Relaxed surfaces of MnPd5Cd4 (P2/m)

Miller indices refer to the conventional cell with roughly a = 4.7 Å, b = 3.0 Å, c = 11.6 Å, beta = 90.9°. A slab's termination, or an adsorbate's site, needn't be the most stable one. Unless it was free, the lattice is the bulk crystal's, which may come from another functional.

A (001) slab (8 Cd, 2 Mn and 10 Pd atoms), relaxed in RPBE with the first 4 atoms held:
20
Lattice="4.8385 0 0 0 6.1382 0 0 0 23.8912" pbc="T T F"
Pd 4.612 1.535 11.771
Pd 4.612 4.604 11.771
Cd 2.172 0 11.89
Cd 2.172 3.069 11.89
Cd 2.92 0 7.09
Cd 2.92 3.069 7.09
Pd 0.488 1.535 7.415
Pd 0.488 4.604 7.415
Pd 2.62 1.535 9.523
Pd 2.62 4.604 9.523
Mn 0.168 0 9.554
Mn 0.168 3.069 9.554
Cd 4.251 0 14.2
Cd 4.251 3.069 14.2
Pd 1.808 1.535 14.321
Pd 1.808 4.604 14.321
Pd 3.853 1.535 16.517
Pd 3.853 4.604 16.517
Cd 1.436 0 16.819
Cd 1.436 3.069 16.819

A (001) slab with H added as an adsorbate (16 Cd, 1 H, 4 Mn and 20 Pd atoms, net moment 0.2 μB), relaxed in RPBE with the first 24 atoms held:
41
Lattice="4.8385 6.1382 0 -4.8385 6.1382 0 0 0 23.8912" pbc="T T F"
Cd 1.436 3.069 5.823
Cd -3.402 6.138 5.823
Cd 1.436 6.138 5.823
Cd 1.436 9.207 5.823
Pd -0.985 1.535 6.125
Pd -0.985 4.604 6.125
Pd -0.985 7.673 6.125
Pd -0.985 10.742 6.125
Pd -3.03 4.604 8.321
Pd 1.808 4.604 8.321
Pd -3.03 7.673 8.321
Pd 1.808 7.673 8.321
Cd -0.588 3.069 8.441
Cd -0.588 6.138 8.441
Cd 4.251 6.138 8.441
Cd -0.588 9.207 8.441
Cd 2.172 3.069 10.751
Cd -2.667 6.138 10.751
Cd 2.172 6.138 10.751
Cd 2.172 9.207 10.751
Pd -0.226 1.535 10.87
Pd -0.226 4.604 10.87
Pd -0.226 7.673 10.87
Pd -0.226 10.742 10.87
Mn 0.173 3.069 13.085
Pd -2.222 4.603 13.117
Pd 2.616 4.607 13.118
Mn 0.166 6.12 13.093
Mn -4.672 6.157 13.093
Pd -2.222 7.67 13.118
Pd 2.617 7.674 13.117
Mn 0.163 9.207 13.092
Pd 0.465 7.647 15.223
Pd 0.465 10.767 15.223
Pd 0.474 1.589 15.309
Pd 0.474 4.549 15.309
Cd -2.003 3.069 15.545
Cd -1.94 6.142 15.547
Cd 2.899 6.134 15.547
Cd -1.903 9.207 15.56
H 0.199 3.069 16.305

A (001) slab with H added as an adsorbate (16 Cd, 1 H, 4 Mn and 20 Pd atoms, net moment 0.1 μB), relaxed in RPBE with the first 24 atoms held:
41
Lattice="4.8385 6.1382 0 -4.8385 6.1382 0 0 0 23.8912" pbc="T T F"
Cd -1.919 3.069 5.84
Cd -1.919 6.138 5.84
Cd 2.92 6.138 5.84
Cd -1.919 9.207 5.84
Pd 0.488 1.535 6.165
Pd 0.488 4.604 6.165
Pd 0.488 7.673 6.165
Pd 0.488 10.742 6.165
Mn 0.168 3.069 8.304
Pd -2.219 4.604 8.273
Pd 2.62 4.604 8.273
Mn -4.67 6.138 8.304
Mn 0.168 6.138 8.304
Pd -2.219 7.673 8.273
Pd 2.62 7.673 8.273
Mn 0.168 9.207 8.304
Pd -0.226 1.535 10.521
Pd -0.226 4.604 10.521
Pd -0.226 7.673 10.521
Pd -0.226 10.742 10.521
Cd 2.172 3.069 10.64
Cd -2.667 6.138 10.64
Cd 2.172 6.138 10.64
Cd 2.172 9.207 10.64
Cd -0.628 3.069 12.963
Cd -0.621 6.113 12.963
Cd 4.217 6.163 12.963
Cd -0.617 9.207 12.953
Pd -3.07 4.608 13.064
Pd 1.78 4.601 13.063
Pd -3.059 7.676 13.063
Pd 1.768 7.669 13.064
Pd -1.016 7.645 15.262
Pd -1.016 10.77 15.262
Pd -1.022 1.579 15.359
Pd -1.022 4.559 15.359
Cd 1.465 3.069 15.556
Cd -3.435 6.136 15.574
Cd 1.404 6.141 15.574
Cd 1.36 9.207 15.57
H -0.794 3.069 16.311

A (001) slab (16 Cd, 4 Mn and 20 Pd atoms), relaxed in RPBE with the first 24 atoms held:
40
Lattice="4.8385 6.1382 0 -4.8385 6.1382 0 0 0 23.8912" pbc="T T F"
Cd -1.919 3.069 5.84
Cd -1.919 6.138 5.84
Cd 2.92 6.138 5.84
Cd -1.919 9.207 5.84
Pd 0.488 1.535 6.165
Pd 0.488 4.604 6.165
Pd 0.488 7.673 6.165
Pd 0.488 10.742 6.165
Mn 0.168 3.069 8.304
Pd -2.219 4.604 8.273
Pd 2.62 4.604 8.273
Mn -4.67 6.138 8.304
Mn 0.168 6.138 8.304
Pd -2.219 7.673 8.273
Pd 2.62 7.673 8.273
Mn 0.168 9.207 8.304
Pd -0.226 1.535 10.521
Pd -0.226 4.604 10.521
Pd -0.226 7.673 10.521
Pd -0.226 10.742 10.521
Cd 2.172 3.069 10.64
Cd -2.667 6.138 10.64
Cd 2.172 6.138 10.64
Cd 2.172 9.207 10.64
Cd -0.591 3.069 12.955
Cd -0.591 6.134 12.955
Cd 4.248 6.143 12.955
Cd -0.589 9.207 12.954
Pd -3.035 4.605 13.07
Pd 1.807 4.604 13.069
Pd -3.032 7.673 13.069
Pd 1.803 7.672 13.07
Pd -0.981 1.546 15.275
Pd -0.981 4.593 15.275
Pd -0.976 7.665 15.268
Pd -0.976 10.75 15.268
Cd 1.455 3.069 15.567
Cd -3.396 6.14 15.573
Cd 1.442 6.137 15.573
Cd 1.431 9.207 15.578
